Relaxed surfaces of Rb5Mn2O12 (P-1)

Miller indices refer to the conventional cell with roughly a = 6.2 Å, b = 7.4 Å, c = 10.2 Å, alpha = 65.7°, beta = 70.2°, gamma = 108.2°. A slab's termination, or an adsorbate's site, needn't be the most stable one. Unless it was free, the lattice is the bulk crystal's, which may come from another functional.

A (100) slab (12 Mn, 72 O and 30 Rb atoms), relaxed in r2SCAN with the first 46 atoms held:
114
Lattice="7.4809 0 0 -1.1649 18.6073 0 0 0 31.5051" pbc="T T F"
Rb 6.673 1.483 12.934
Rb 2.35 10.787 12.934
O 6.342 8.235 13.067
O 2.019 17.538 13.067
O 6.278 4.266 13.454
O 1.955 13.57 13.454
Rb 2.789 1.714 13.587
Rb 5.947 11.017 13.587
Rb 3.906 5.435 14.48
O 0.992 5.545 14.452
Rb -0.417 14.739 14.48
O 4.15 14.848 14.452
O 2.678 8.246 14.624
O 3.824 8.783 14.646
O 5.836 17.55 14.624
O -0.499 18.086 14.646
Mn -0.185 4.441 14.731
Mn 2.973 13.744 14.731
O 0.499 2.982 15.035
O 3.657 12.286 15.035
O 4.996 1.392 15.478
O 0.673 10.696 15.478
Rb -0.18 7.849 15.753
Rb 2.978 17.152 15.753
O 6.447 5.002 16.027
O 2.124 14.305 16.027
O 3.463 3.412 16.47
O 6.621 12.715 16.47
Mn 4.147 1.953 16.775
Mn -0.176 11.257 16.775
O 3.296 6.915 16.859
O 4.443 7.451 16.881
O 6.454 16.218 16.859
O 0.12 16.755 16.881
Rb 0.057 0.958 17.025
Rb 3.215 10.262 17.025
O 2.97 0.849 17.053
O 6.128 10.153 17.053
Rb 1.173 4.68 17.918
Rb 4.331 13.984 17.918
O 5.165 2.128 18.051
O 0.842 11.432 18.051
O 0.778 7.463 18.438
O 3.936 16.766 18.438
Rb 4.77 4.911 18.571
Rb 0.447 14.214 18.571
Rb 0.321 7.697 8.39
Rb 3.479 17.001 8.39
O 4.149 1.058 8.519
O -0.174 10.361 8.519
O 6.29 2.538 9.3
O 1.967 11.842 9.299
Rb 1.606 1.923 9.438
Rb 4.763 11.227 9.438
O 0.898 4.987 9.492
O 2.059 5.509 9.523
O 4.056 14.29 9.492
O 5.217 14.813 9.523
Mn 5.181 1.424 9.741
Mn 0.858 10.728 9.741
O 5.932 0.033 10.184
O 1.61 9.337 10.184
O 6.141 7.504 10.517
O 1.818 16.808 10.517
Rb 5.308 4.741 10.765
Rb 0.985 14.044 10.765
O 4.355 2.054 11.02
O 0.032 11.358 11.02
O 1.447 0.224 11.575
O 4.605 9.528 11.576
O 1.347 3.683 11.738
O 4.505 12.987 11.737
Mn 5.294 8.064 11.815
Mn 0.972 17.367 11.815
O 2.461 4.257 11.877
O 5.619 13.561 11.877
Rb 1.274 7.055 12.012
Rb 4.432 16.359 12.012
O 4.148 6.944 12.136
O -0.175 16.247 12.135
O 2.972 8.754 19.37
O 6.13 18.057 19.37
Rb 5.847 8.642 19.493
Rb 1.524 17.946 19.494
O 1.501 2.137 19.628
O 4.659 11.44 19.628
Mn 1.826 7.634 19.69
Mn 4.984 16.937 19.69
O 2.615 2.711 19.768
O 5.773 12.015 19.767
O 2.515 6.169 19.929
O 5.673 15.473 19.93
O 7.088 4.339 20.485
O 2.765 13.643 20.485
Rb 6.135 1.653 20.74
Rb 1.813 10.957 20.74
O 0.979 8.194 20.988
O 4.137 17.497 20.988
O 5.511 6.361 21.321
O 1.188 15.665 21.321
Mn 6.263 4.97 21.764
Mn 1.939 14.273 21.764
O 1.904 0.884 21.982
O 3.064 1.407 22.013
O 5.062 10.188 21.982
O 6.222 10.711 22.013
Rb 2.357 4.471 22.067
Rb 5.514 13.774 22.067
O 5.154 3.855 22.206
O 0.83 13.159 22.205
O -0.186 5.336 22.986
O 2.971 14.64 22.986
Rb 6.799 8 23.115
Rb 2.476 17.304 23.115

A (011) slab (8 Mn, 48 O and 20 Rb atoms), relaxed in r2SCAN:
76
Lattice="7.9697 0 0 -0.749 12.4649 0 0 0 30.1389" pbc="T T F"
O 4.105 0.164 8.004
O 3.73 6.394 8.003
O 3.266 5.802 9.029
O 2.893 12.033 9.029
Rb 3.406 2.704 9.424
O 6.373 2.85 9.43
Rb 3.032 8.935 9.425
O 5.998 9.082 9.429
O 0.818 4.014 9.489
O 0.443 10.245 9.488
Rb 6.2 6.185 9.624
Rb 5.825 12.418 9.623
Mn 7.688 3.167 10.341
Mn 7.313 9.399 10.341
O 0.368 1.739 10.859
O -0.007 7.971 10.859
O 4.611 1.088 11.642
O 7.292 4.112 11.633
O 4.235 7.32 11.643
O 6.918 10.345 11.632
Rb 1.767 5.674 11.671
Rb 1.391 11.907 11.669
O 3.569 3.502 12.133
O 3.194 9.735 12.133
Mn 4.116 2.119 12.83
Mn 3.741 8.352 12.83
Rb 5.331 5.347 13.488
Rb 4.956 11.579 13.488
O 2.941 1.328 13.654
Rb 0.231 2.253 13.731
O 2.566 7.562 13.655
Rb -0.145 8.487 13.731
O 5.334 2.499 13.857
O 4.959 8.732 13.857
O 0.315 5.393 14.347
O -0.058 11.626 14.346
O 2.665 4.252 14.914
O 2.291 10.483 14.915
O -0.238 4.668 15.225
O -0.612 10.902 15.224
O 2.112 3.527 15.791
O 1.737 9.759 15.793
O 5.438 0.188 16.282
O 5.063 6.421 16.282
Rb 2.572 0.433 16.408
Rb 2.196 6.667 16.408
O 7.831 1.358 16.484
O 7.455 7.592 16.485
Rb 5.066 3.573 16.651
Rb 4.692 9.806 16.651
Mn 6.656 0.568 17.309
Mn 6.281 6.801 17.309
O 6.828 5.418 18.006
O 6.454 11.65 18.006
O 6.162 1.6 18.496
Rb 0.661 3.246 18.468
O 3.105 4.808 18.506
O 5.786 7.832 18.497
Rb 0.287 9.478 18.47
O 2.73 11.04 18.507
O 2.434 0.949 19.28
O 2.059 7.181 19.28
Mn 2.709 5.753 19.798
Mn 2.335 11.986 19.798
Rb 4.197 2.735 20.515
Rb 3.823 8.967 20.515
O 1.609 4.907 20.649
O 4.024 6.07 20.709
Rb 6.991 6.216 20.714
O 1.235 11.14 20.65
O 3.65 12.303 20.709
Rb 6.616 12.45 20.714
O 7.131 3.118 21.11
O 6.755 9.352 21.11
O 6.667 2.526 22.136
O 6.292 8.756 22.135

A (01-1) slab (12 Mn, 72 O and 30 Rb atoms), relaxed in r2SCAN with the first 44 atoms held:
114
Lattice="12.4874 0 0 5.2254 14.995 0 0 0 26.9277" pbc="T T F"
O 9.245 11.191 11.568
O 15.489 11.191 11.568
O 0.329 0.649 11.742
O 6.572 0.649 11.742
Rb 7.399 13.417 11.655
Rb 13.643 13.417 11.655
O 5.891 9.999 12.126
O 12.135 9.999 12.126
Rb 4.49 4.3 12.74
Rb 10.734 4.3 12.74
Rb 8.355 8.769 12.926
Rb 14.598 8.769 12.926
O 6.535 6.375 12.984
O 12.779 6.375 12.984
O 5.236 9.385 13.018
O 11.479 9.385 13.018
O 9.65 14.564 13.034
O 15.893 14.564 13.034
O 1.631 4.007 13.069
O 7.875 4.007 13.069
Mn 5.856 0.359 13.185
Mn 12.099 0.359 13.185
Mn 7.588 5.43 13.83
Mn 13.832 5.43 13.83
O 5.569 1.783 13.946
O 11.812 1.783 13.946
O 2.776 6.221 13.981
O 9.019 6.221 13.981
O 7.19 11.4 13.997
O 13.433 11.4 13.997
O 5.89 14.409 14.031
O 12.134 14.409 14.031
Rb 10.314 12.016 14.089
Rb 16.558 12.016 14.089
Rb 2.709 1.49 14.274
Rb 8.953 1.49 14.274
O 6.534 10.786 14.889
O 12.778 10.786 14.889
O 6.871 5.141 15.273
O 13.115 5.141 15.273
Rb 5.026 7.367 15.36
Rb 11.269 7.367 15.36
O 9.424 9.594 15.447
O 15.668 9.594 15.447
O 8.476 6.488 7.904
O 14.72 6.487 7.905
O 2.965 1.839 7.994
O 9.208 1.839 7.994
Rb 4.252 4.553 8.089
Rb 10.496 4.552 8.089
O 2.282 0.999 8.667
O 8.525 0.999 8.668
Rb 6.965 10.402 9.1
Rb 13.209 10.402 9.1
O 8.946 12.45 9.299
O 15.189 12.45 9.299
Mn 7.908 6.382 9.418
Mn 14.152 6.381 9.418
O 4.118 10.133 9.359
O 10.361 10.132 9.359
O 6.466 5.575 9.452
O 12.71 5.574 9.452
Rb 10.264 14.945 9.453
Rb 16.507 14.945 9.453
O 7.681 7.861 10.096
O 13.925 7.861 10.096
Mn 10.004 11.518 10.149
Mn 16.247 11.518 10.149
O 4.576 2.728 10.284
O 10.82 2.728 10.284
O 2.799 5.522 10.258
O 9.043 5.522 10.258
O 5.154 12.37 10.335
O 11.398 12.369 10.335
Rb 1.202 3.078 10.534
Rb 7.446 3.078 10.534
Rb 4.859 7.589 10.673
Rb 11.102 7.589 10.673
O 3.789 2.027 11.058
O 10.032 2.027 11.058
O 3.581 3.932 15.83
O 9.825 3.932 15.83
O 4.391 0.097 16.36
O 10.635 0.096 16.358
Rb 6.034 2.589 16.584
Rb 12.278 2.59 16.584
Rb 7.491 13.209 16.615
Rb 13.734 13.21 16.616
O 2.904 3.297 16.71
O 9.148 3.297 16.709
O 7.242 8.441 16.657
O 13.486 8.441 16.657
O 4.712 12.805 16.755
O 10.955 12.806 16.756
Mn 8.651 9.267 16.858
Mn 14.895 9.268 16.858
Mn 10.543 14.254 17.409
Mn 16.787 14.254 17.407
Rb 8.195 5.933 17.624
Rb 14.439 5.933 17.624
O 0.43 0.095 17.693
O 6.673 0.095 17.694
O 5.053 5.227 17.731
O 11.297 5.228 17.73
O 3.44 8.306 17.704
O 9.684 8.306 17.704
O 8.309 10.639 17.67
O 14.552 10.639 17.67
Rb 5.428 10.352 17.983
Rb 11.671 10.353 17.983
O 4.45 4.608 18.642
O 10.694 4.608 18.641
O 9.689 13.979 18.724
O 15.933 13.979 18.723

A (01-1) slab (12 Mn, 72 O and 30 Rb atoms), relaxed in r2SCAN with the first 44 atoms held:
114
Lattice="12.4874 0 0 5.2254 14.995 0 0 0 26.9277" pbc="T T F"
O 9.245 11.191 11.568
O 15.489 11.191 11.568
O 0.329 0.649 11.742
O 6.572 0.649 11.742
Rb 7.399 13.417 11.655
Rb 13.643 13.417 11.655
O 5.891 9.999 12.126
O 12.135 9.999 12.126
Rb 4.49 4.3 12.74
Rb 10.734 4.3 12.74
Rb 8.355 8.769 12.926
Rb 14.598 8.769 12.926
O 6.535 6.375 12.984
O 12.779 6.375 12.984
O 5.236 9.385 13.018
O 11.479 9.385 13.018
O 9.65 14.564 13.034
O 15.893 14.564 13.034
O 1.631 4.007 13.069
O 7.875 4.007 13.069
Mn 5.856 0.359 13.185
Mn 12.099 0.359 13.185
Mn 7.588 5.43 13.83
Mn 13.832 5.43 13.83
O 5.569 1.783 13.946
O 11.812 1.783 13.946
O 2.776 6.221 13.981
O 9.019 6.221 13.981
O 7.19 11.4 13.997
O 13.433 11.4 13.997
O 5.89 14.409 14.031
O 12.134 14.409 14.031
Rb 10.314 12.016 14.089
Rb 16.558 12.016 14.089
Rb 2.709 1.49 14.274
Rb 8.953 1.49 14.274
O 6.534 10.786 14.889
O 12.778 10.786 14.889
O 6.871 5.141 15.273
O 13.115 5.141 15.273
Rb 5.026 7.367 15.36
Rb 11.269 7.367 15.36
O 9.424 9.594 15.447
O 15.668 9.594 15.447
O 8.457 6.497 7.892
O 14.701 6.497 7.892
O 3.095 1.821 7.974
O 9.338 1.82 7.975
Rb 4.263 4.61 8.05
Rb 10.506 4.61 8.051
O 2.364 1.061 8.682
O 8.607 1.061 8.682
Rb 6.973 10.388 9.109
Rb 13.217 10.388 9.11
O 8.953 12.447 9.295
O 15.197 12.447 9.295
Mn 7.904 6.38 9.413
Mn 14.148 6.379 9.413
O 4.117 10.123 9.362
O 10.361 10.123 9.362
O 6.46 5.571 9.454
O 12.704 5.571 9.453
Rb 10.306 14.906 9.46
Rb 16.549 14.906 9.46
O 7.686 7.855 10.105
O 13.929 7.855 10.105
Mn 10.007 11.511 10.148
Mn 16.25 11.511 10.148
O 4.55 2.731 10.243
O 10.793 2.73 10.243
O 2.803 5.509 10.237
O 9.047 5.509 10.237
O 5.16 12.361 10.335
O 11.404 12.361 10.335
Rb 1.183 3.098 10.546
Rb 7.426 3.098 10.546
Rb 4.857 7.582 10.681
Rb 11.101 7.582 10.681
O 3.771 2.027 11.009
O 10.015 2.027 11.01
O 3.58 3.928 15.833
O 9.824 3.928 15.833
O 4.386 0.102 16.375
O 10.63 0.101 16.374
Rb 6.041 2.598 16.574
Rb 12.285 2.598 16.574
Rb 7.482 13.209 16.588
Rb 13.725 13.21 16.588
O 2.906 3.291 16.715
O 9.151 3.291 16.714
O 7.243 8.446 16.661
O 13.486 8.446 16.661
O 4.702 12.811 16.763
O 10.945 12.811 16.764
Mn 8.652 9.273 16.859
Mn 14.895 9.273 16.859
Mn 10.538 14.258 17.419
Mn 16.783 14.258 17.418
Rb 8.202 5.935 17.613
Rb 14.446 5.935 17.613
O 0.427 0.096 17.699
O 6.67 0.096 17.7
O 5.055 5.226 17.731
O 11.299 5.227 17.73
O 3.44 8.315 17.71
O 9.684 8.315 17.71
O 8.31 10.649 17.665
O 14.554 10.649 17.665
Rb 5.433 10.351 17.984
Rb 11.676 10.351 17.984
O 4.453 4.608 18.644
O 10.697 4.608 18.643
O 9.692 13.984 18.738
O 15.936 13.984 18.737

A (01-1) slab (12 Mn, 72 O and 30 Rb atoms), relaxed in r2SCAN with the first 44 atoms held:
114
Lattice="12.4874 0 0 5.2254 14.995 0 0 0 27.0149" pbc="T T F"
O 6.393 2.246 11.568
O 12.637 2.246 11.568
Rb 4.548 4.472 11.655
Rb 10.791 4.472 11.655
O 2.702 6.699 11.742
O 8.946 6.699 11.742
O 3.039 1.054 12.126
O 9.283 1.054 12.126
Rb 6.864 10.35 12.74
Rb 13.108 10.35 12.74
Rb 10.728 14.819 12.926
Rb 16.972 14.819 12.926
O 2.384 0.44 13.018
O 8.628 0.44 13.018
O 6.798 5.619 13.034
O 13.042 5.619 13.034
O 8.909 12.425 12.984
O 15.153 12.425 12.984
O 4.005 10.057 13.069
O 10.248 10.057 13.069
Mn 8.229 6.409 13.185
Mn 14.473 6.409 13.185
Mn 9.962 11.48 13.83
Mn 16.205 11.48 13.83
O 7.942 7.833 13.946
O 14.186 7.833 13.946
O 4.338 2.455 13.997
O 10.582 2.455 13.997
O 3.038 5.465 14.031
O 9.282 5.465 14.031
O 5.149 12.271 13.981
O 11.393 12.271 13.981
Rb 1.219 3.071 14.089
Rb 7.463 3.071 14.089
Rb 5.083 7.54 14.274
Rb 11.327 7.54 14.274
O 3.683 1.841 14.889
O 9.926 1.841 14.889
O 9.245 11.191 15.273
O 15.489 11.191 15.273
O 0.329 0.649 15.447
O 6.572 0.649 15.447
Rb 7.399 13.417 15.36
Rb 13.643 13.417 15.36
O 5.687 7.864 7.929
Rb 6.746 10.768 7.952
O 4.805 12.686 7.974
O 10.871 12.945 8.115
O 11.312 7.28 8.365
O 4.878 7.245 8.664
Rb 4.151 1.411 9.062
Rb 10.402 1.387 9.125
O 7.493 1.182 9.349
O 6.126 3.529 9.309
O 12.361 3.5 9.296
O 10.757 6.595 9.262
O 1.269 1.182 9.355
Rb 7.638 5.89 9.412
Rb 13.777 5.893 9.44
O 8.878 11.694 9.421
O 15.242 11.666 9.437
Mn 16.674 12.442 9.452
Mn 10.271 12.578 9.548
O 6.968 8.756 10.13
Mn 0.919 2.56 10.152
Mn 7.16 2.561 10.153
O 16.469 13.892 10.218
O 2.321 3.405 10.34
O 8.574 3.384 10.347
O 12.896 8.55 10.312
O 5.288 11.488 10.25
O 9.923 13.998 10.309
O 11.347 11.727 10.436
Rb 13.521 13.576 10.448
Rb 3.451 9.21 10.507
Rb 9.875 9.259 10.47
Rb 7.156 13.666 10.692
O 6.125 8.117 10.847
O 12.268 7.864 11.191
O 5.926 10.027 15.821
O 12.066 9.77 16.17
Rb 11.037 4.223 16.322
Rb 8.315 8.629 16.545
Rb 14.741 8.68 16.508
Rb 4.67 4.313 16.565
O 6.844 6.161 16.583
O 8.27 3.891 16.706
O 5.295 9.342 16.698
O 9.617 14.506 16.668
O 15.87 14.485 16.675
O 1.723 3.997 16.798
O 12.904 6.402 16.767
Mn 5.805 0.333 16.862
Mn 12.046 0.335 16.863
O 11.22 9.132 16.886
Mn 7.922 5.309 17.468
Mn 14.005 5.447 17.564
O 2.951 6.224 17.578
O 9.315 6.194 17.595
Rb 4.415 11.997 17.574
Rb 10.553 12 17.603
O 5.473 1.713 17.666
O 11.696 1.714 17.66
O 5.829 14.389 17.719
O 12.065 14.361 17.706
O 7.434 11.294 17.752
Rb 2.563 1.507 17.891
Rb 8.815 1.484 17.955
O 13.309 10.64 18.354
O 6.878 10.609 18.649
O 7.325 4.94 18.903
O 13.389 5.204 19.043
Rb 11.445 7.12 19.067
O 12.499 10.024 19.089

A (10-1) slab (8 Mn, 48 O and 20 Rb atoms), relaxed in r2SCAN:
76
Lattice="7.4809 0 0 -2.3418 13.4574 0 0 0 28.9848" pbc="T T F"
O 1.318 4.235 7.897
O 2.543 4.484 7.876
O 6.234 6.997 8.081
O 4.644 9.207 8.372
O 4.268 0.049 8.516
O 6.532 1.556 8.88
Rb 1.918 1.525 9.01
Mn 5.393 7.949 9.088
Rb 5.403 4.366 9.152
Rb 2.196 10.821 9.244
Mn 5.304 0.739 9.578
Rb 1.292 6.762 9.583
O 4.289 6.996 9.827
Rb -1.757 11.286 9.964
O -1.003 8.58 10.161
O 4.48 1.829 10.502
O 3.583 12.985 10.513
O 1.485 3.853 10.587
O 2.69 4.293 10.551
O 3.787 9.589 11.454
O 0.693 11.637 11.487
O 1.515 0.437 11.574
O 2.667 9.02 11.625
O 6.345 4.929 11.858
Rb 6.71 2.133 12.393
O 1.046 6.474 12.364
Mn -0.185 12.656 12.455
Rb 3.942 6.326 12.552
Rb -0.137 9.074 12.806
Rb 2.834 2.611 12.976
Mn -0.127 5.53 13.009
O -1.42 11.743 13.044
Rb 3.154 11.802 13.152
O 0.799 13.279 13.616
O 0.553 4.262 13.794
O -0.979 6.494 14.038
O 4.472 9.135 13.991
O 3.332 8.628 14.191
O 0.641 0.987 14.801
O 6.982 0.481 15.001
O 4.951 3.121 14.954
O 3.42 5.353 15.199
O 0.832 9.794 15.377
Rb -1.523 11.271 15.841
O 3.05 11.33 15.948
Mn 4.1 4.085 15.983
Rb 1.138 7.004 16.016
Rb 4.109 0.542 16.187
Rb 0.03 3.289 16.441
Mn 1.816 10.416 16.538
O 2.926 3.141 16.628
Rb 4.744 7.482 16.599
O 5.108 4.685 17.135
O 1.306 0.595 17.368
O 2.458 9.178 17.419
O 0.185 0.027 17.539
O 0.937 11.436 17.506
O 1.282 5.324 18.441
O 2.486 5.762 18.405
O -0.509 7.786 18.491
O 5.528 10.088 18.481
O 4.976 1.036 18.831
Rb 3.388 11.787 19.028
O -0.317 2.62 19.166
Rb 2.68 2.854 19.41
Mn -1.332 8.877 19.416
Rb -0.565 12.252 19.749
Rb 6.05 5.249 19.841
Mn 6.06 1.666 19.905
Rb 2.053 8.09 19.982
O 4.921 8.061 20.114
O -0.296 9.567 20.477
O 6.808 0.408 20.621
O 5.219 2.619 20.912
O 1.428 5.135 21.116
O 2.653 5.381 21.094

A (1-10) slab (8 Mn, 48 O and 20 Rb atoms), relaxed in r2SCAN with the first 30 atoms held:
76
Lattice="7.9697 0 0 -2.9585 15.8895 0 0 0 26.8568" pbc="T T F"
Mn 5.593 3.377 11.663
Mn 4.113 11.322 11.663
O 6.8 4.471 11.847
O 5.321 12.416 11.847
O 3.573 6.686 11.866
O 2.094 14.631 11.866
O 6.099 1.845 11.997
Rb 1.69 4.264 12.008
O 4.619 9.79 11.997
Rb 0.211 12.208 12.008
Rb 6.528 7.425 12.238
Rb 5.049 15.369 12.238
O 4.399 3.7 12.736
O 2.92 11.645 12.736
Rb 3.62 1.001 13.428
Rb 2.14 8.945 13.428
O 1.361 6.246 14.121
O -0.118 14.191 14.121
Rb 7.202 2.521 14.619
Rb 5.723 10.466 14.619
Rb 4.07 5.682 14.849
Rb 2.591 13.627 14.849
O 1.141 0.156 14.86
O -0.338 8.101 14.86
O 2.187 3.26 14.991
O 6.93 5.475 15.01
O 0.708 11.205 14.991
O 5.451 13.419 15.01
Mn 0.168 6.569 15.194
Mn -1.312 14.513 15.194
Rb 1.595 11.954 8.35
O 2.253 1.182 8.512
O 1.056 9.291 8.659
Rb 6.936 5.323 9.13
Rb -2.437 13.313 9.238
O 0.473 2.947 9.301
O -1.363 8.323 9.442
O -0.781 11.017 9.361
O -0.049 0.321 9.507
Rb 4.915 0.834 9.473
O 1.852 6.236 9.507
Rb 3.703 8.674 9.481
O 0.362 14.16 9.493
Mn 1.1 1.487 9.593
Mn -0.226 9.489 9.659
O 5.078 3.463 10.121
O 3.597 11.401 10.082
O 1.275 6.686 10.533
O -0.197 14.656 10.536
O 4.175 6.25 10.832
O 2.686 14.207 10.827
O 1.726 1.484 11.109
O 0.263 9.439 11.233
O 5.498 0.506 15.624
O 4.034 8.461 15.748
O 1.586 3.695 16.025
O 0.116 11.629 16.03
O 4.485 3.258 16.324
O 3 11.18 16.32
O 0.682 6.483 16.736
O -0.796 14.435 16.774
Mn 5.987 0.457 17.197
O 3.908 3.711 17.349
Mn 4.66 8.459 17.263
O 5.809 9.626 17.349
Rb 2.058 1.271 17.376
O 7.125 1.622 17.415
Rb 0.844 9.112 17.384
O 2.441 11.675 17.364
O 3.583 14.818 17.495
O 5.288 7 17.556
Rb 5.239 12.522 17.618
Rb 6.794 4.623 17.726
O 4.705 0.654 18.198
O 3.507 8.763 18.344
Rb 1.207 13.881 18.507

A (010) slab (8 Mn, 48 O and 20 Rb atoms), relaxed in r2SCAN with the first 28 atoms held:
76
Lattice="10.0931 0 0 -3.5282 11.9786 0 0 0 27.4485" pbc="T T F"
O 6.699 0.193 11.509
O 4.935 6.182 11.509
O 0.327 4.824 11.581
O -1.437 10.813 11.581
Rb 2.941 3.697 12.551
O 5.337 5.617 12.568
Rb 1.177 9.686 12.551
O 3.573 11.606 12.568
O 4.404 0.87 12.701
Rb 6.8 2.79 12.718
O 2.639 6.86 12.701
Rb 5.036 8.78 12.718
O 9.414 1.664 13.688
O 7.649 7.653 13.688
O 4.805 0.305 13.76
O 3.041 6.295 13.76
Rb 1.827 0.27 14.258
Rb 0.063 6.26 14.258
O 4.84 3.328 14.732
O 1.01 3.558 14.673
O 8.483 3.979 14.668
O 3.076 9.317 14.732
O -0.754 9.547 14.673
O 6.719 9.968 14.668
Mn -0.45 2.829 14.831
Mn -2.214 8.818 14.831
Rb 6.325 5.689 15.504
Rb 4.56 11.678 15.504
Rb 7.954 2.763 7.982
O 5.092 2.855 7.993
O 3.328 8.845 7.993
Rb 6.191 8.76 7.979
O 3.788 5.009 8.837
O 2.021 10.997 8.838
O 0.089 4.344 8.973
O 6.423 4.891 8.999
O -1.675 10.335 8.973
O 4.656 10.885 8.997
Mn 5.036 4.039 9.096
Mn 3.271 10.029 9.096
Rb 3.558 0.812 9.621
Rb 1.796 6.801 9.621
Mn 0.106 3.652 10.446
Mn -1.658 9.642 10.445
O 4.917 3.314 10.549
O 3.154 9.304 10.549
O 1.273 2.508 10.604
O 8.734 2.923 10.627
O -0.491 8.498 10.603
O 6.97 8.913 10.626
Rb 9.649 0.237 11.072
Rb 7.885 6.227 11.071
Mn 4.826 2.49 16.149
Mn 3.062 8.479 16.149
O 6.058 1.403 16.291
O 3.389 1.676 16.332
O -0.513 2.065 16.302
O 4.294 7.393 16.291
O 1.625 7.665 16.332
O -2.277 8.054 16.302
Rb 2.706 5.043 16.442
Rb 0.942 11.032 16.442
O 5.008 3.617 17.348
O 3.244 9.607 17.348
Rb 7.62 2.879 18.098
O 0.14 4.924 18.141
Rb 5.856 8.87 18.098
O -1.624 10.913 18.139
Rb 1.456 1.874 18.214
Rb -0.308 7.863 18.214
O 9.355 0.029 18.625
O 7.592 6.016 18.625
O -0.078 4.242 19.202
O -1.842 10.233 19.202
O 7.655 5.399 19.719
O 5.892 11.392 19.719

A (102) slab (12 Mn, 72 O and 30 Rb atoms, net moment 0.2 μB), relaxed in r2SCAN with the first 56 atoms held:
114
Lattice="7.4809 0 0 1.6084 20.7676 0 0 0 30.4691" pbc="T T F"
O 4.989 6.475 12.415
O 5.793 16.859 12.415
O 1.139 0.101 12.62
O 5.805 3.236 12.595
O 1.943 10.485 12.62
O 6.609 13.62 12.595
O 3.843 6.605 12.936
O 4.647 16.988 12.936
Rb 0.985 7.799 13.002
Rb 1.789 18.183 13.002
O 5.607 8.994 13.067
O 6.412 19.377 13.067
O 2.841 1.979 13.409
O 7.507 5.113 13.384
O 3.645 12.362 13.409
O 8.311 15.497 13.384
O 4.461 9.123 13.588
O 5.265 19.507 13.588
Mn 6.489 3.937 13.91
Mn 7.293 14.321 13.91
O 7.338 2.85 14.811
Rb 2.398 4.456 14.794
O 8.142 13.233 14.811
Rb 3.203 14.84 14.794
O 5.312 4.513 14.891
O 6.116 14.897 14.891
Rb 5.131 0.944 15.032
Rb 5.935 11.328 15.032
Rb 1.534 0.382 15.437
Rb 2.338 10.765 15.437
O 2.157 7.197 15.578
O 2.961 17.58 15.578
Rb 5.07 7.254 15.675
O 7.612 8.86 15.658
Rb 5.875 17.638 15.675
O 8.416 19.244 15.658
Mn 0.98 7.773 16.56
Mn 1.784 18.157 16.56
O 3.008 2.586 16.881
O 3.812 12.97 16.881
O 7.443 6.597 17.085
O 4.628 9.731 17.06
O 8.247 16.981 17.085
O 5.432 20.115 17.06
O 1.861 2.716 17.402
O 2.666 13.1 17.402
Rb 6.484 3.911 17.467
O 3.626 5.105 17.533
Rb 7.289 14.295 17.467
O 4.431 15.489 17.533
O 5.526 1.225 17.849
O 6.33 11.608 17.849
O 1.664 8.474 17.875
O 2.468 18.858 17.875
O 2.48 5.235 18.054
O 3.284 15.619 18.054
O 5.015 0.327 8.105
O 6.187 0.725 8.226
O 7.541 6.653 8.542
Rb 1.948 0.94 8.583
O 8.488 17.034 8.582
O 1.781 8.727 8.78
O 2.933 18.998 8.754
O 4.128 2.722 8.865
O 5.301 3.022 9.273
Mn 0.858 7.643 9.517
Mn 1.899 17.998 9.516
Rb 5.421 18.698 10.18
Rb 4.238 8.453 10.258
O 8.341 18.876 10.449
O 1.829 6.723 10.501
O 7.242 8.413 10.475
O 2.785 17.014 10.53
Rb 7.274 4.606 10.586
Rb 8.155 15.053 10.642
O 3.36 0.57 11.131
O 1.369 2.297 11.105
O 4.204 11.108 11.135
Rb 6.225 0.826 11.207
Rb 3.489 4.229 11.246
Rb 7.127 11.139 11.173
O 2.124 12.755 11.214
Rb 4.279 14.581 11.359
Mn 2.193 1.23 12.084
Mn 2.982 11.641 12.086
Mn 4.478 0.078 18.383
Mn 5.271 10.487 18.38
Rb 1.321 10.875 19.12
Rb 4.814 17.892 19.111
Rb 0.333 0.585 19.296
O 3.25 0.616 19.322
Rb 3.918 7.524 19.326
O 6.078 9.404 19.344
O 4.132 11.18 19.33
O 6.94 19.742 19.269
Rb 8.45 17.511 19.842
Rb 7.636 7.068 19.882
O 6.433 15.598 19.898
O 7.687 3.312 19.993
O 5.592 4.971 19.983
O 7.819 13.288 20.121
Rb 3.2 3.257 20.212
Rb 3.366 13.794 20.557
Mn 6.57 4.047 20.957
Mn 7.17 14.555 20.961
O 2.141 8.704 21.322
O 1.003 9.236 21.553
O 8.419 15.358 21.628
O 5.658 2.935 21.666
Rb 6.27 11.191 21.712
O 7.345 5.027 21.957
O 6.044 13.953 21.967
O 2.179 11.512 22.132
O 3.285 10.934 22.19
